Relaxed surfaces of InGaP2 (R3m)

Miller indices refer to the conventional cell with roughly a = 4.1 Å, c = 19.9 Å. A slab's termination, or an adsorbate's site, needn't be the most stable one. Unless it was free, the lattice is the bulk crystal's, which may come from another functional.

A (11-20) slab (7 Ga, 7 In and 14 P atoms), relaxed in r2SCAN:
28
Lattice="6.9532 0 0 2.3177 6.5871 0 0 0 26.3832" pbc="T T F"
P 4.729 5.634 6.798
P 6.97 2.621 7.163
In 0.27 0.139 7.483
Ga 4.87 3.5 7.706
In 5.731 6.537 8.993
P 8.057 5.598 9.139
Ga 8.032 3.241 9.197
P 3.39 2.51 9.253
P 4.604 5.63 11.115
P 6.896 2.531 11.214
Ga 4.584 3.265 11.233
In 9.211 6.559 11.182
P 3.408 2.527 13.192
Ga 8.047 3.255 13.192
P 8.053 5.609 13.192
In 5.72 6.549 13.192
P 6.896 2.531 15.169
Ga 4.584 3.265 15.151
In 9.211 6.559 15.202
P 4.604 5.63 15.268
P 3.39 2.51 17.13
Ga 8.032 3.241 17.187
P 8.057 5.598 17.244
In 5.731 6.537 17.39
Ga 4.87 3.5 18.677
In 0.27 0.139 18.9
P 6.97 2.621 19.221
P 4.729 5.634 19.586

A (01-18) slab (7 Ga, 7 In and 14 P atoms), relaxed in r2SCAN with the first 12 atoms held:
28
Lattice="4.0144 0 0 0 11.3727 0 0 0 26.592" pbc="T T F"
P 0 1.417 11.197
In 2.007 2.911 11.298
Ga 2.007 8.593 11.293
P 0 7.225 11.367
P 2.007 9.956 13.211
In 0 0.077 13.312
Ga 0 5.759 13.306
P 2.007 4.391 13.381
P 0 7.122 15.225
Ga 2.007 2.925 15.32
In 2.007 8.615 15.326
P 0 1.557 15.395
P 0 7.075 6.863
P 0 1.268 7.282
In 2.007 8.343 7.571
Ga 2.007 2.395 7.822
In 0 5.847 9.128
P 2.007 4.302 9.152
Ga 0 0.017 9.296
P 2.007 10.065 9.411
P 2.007 4.257 17.301
P 2.007 10.205 17.313
Ga 0 0.158 17.38
In 0 5.792 17.404
Ga 2.007 8.419 18.811
In 2.007 2.409 18.989
P 0 7.355 19.442
P 0 1.076 19.572

A (10-11) slab (10 Ga, 10 In and 20 P atoms), relaxed in r2SCAN with the first 16 atoms held:
40
Lattice="6.9829 0 0 2.3078 7.69 0 0 0 30.1918" pbc="T T F"
P 6.865 0.035 12.342
P 8.019 3.88 12.342
Ga 4.645 0.702 12.75
Ga 5.799 4.547 12.75
P 4.724 2.774 14.018
P 5.878 6.619 14.018
In 2.314 3.497 14.461
In 3.468 7.342 14.461
P 1.036 1.785 15.766
P 2.19 5.63 15.766
Ga 5.799 2.451 16.174
Ga 6.953 6.296 16.174
P 4.724 0.678 17.442
P 5.878 4.523 17.442
In 2.314 1.401 17.885
In 3.468 5.246 17.885
P 3.943 3.948 7.195
P 4.566 6.112 7.22
In 1.56 3.826 7.919
In 2.614 7.487 7.934
P 6.898 2.129 8.725
P 7.859 6.005 8.881
Ga 4.638 2.926 9.297
Ga 5.619 6.577 9.37
P 3.568 1.046 10.489
P 4.707 4.848 10.706
In 1.15 1.758 11.016
In 2.27 5.6 11.042
P 2.261 3.51 19.233
P 3.448 7.352 19.281
Ga 5.855 0.36 19.501
Ga 7.01 4.148 19.554
P 5.823 2.44 20.726
P 7.091 6.246 20.695
In 3.402 3.175 21.532
In 4.819 6.965 21.591
Ga 7.17 1.265 22.265
Ga 8.811 6.542 22.288
P 2.347 1.407 22.966
P 3.555 5.232 22.965

A (01-15) slab (6 Ga, 6 In and 12 P atoms), relaxed in r2SCAN with the first 10 atoms held:
24
Lattice="4.0144 0 0 2.0072 8.7729 0 0 0 29.0794" pbc="T T F"
P 4.014 8.4 11.468
In 2.007 4.185 12.391
P 4.014 2.709 12.635
Ga 4.014 7.419 13.692
P 2.007 6.104 14.078
In 4.014 1.889 15.001
P 2.007 0.412 15.246
Ga 2.007 5.122 16.302
P 4.014 3.808 16.689
In 4.014 8.366 17.611
P 4.014 7.248 7.083
In 2.007 8.621 7.504
Ga 2.008 3.155 8.837
P 4.015 1.932 8.928
In 4.015 6.61 9.599
P 2.008 5.123 9.987
Ga 4.014 0.909 11.191
P 2.007 6.842 17.903
Ga 4.014 2.969 19
P 2.007 1.629 19.144
In 2.008 5.918 20.37
P 4.015 4.404 20.804
Ga 2.007 0.162 20.981
P 2.007 8.058 21.817
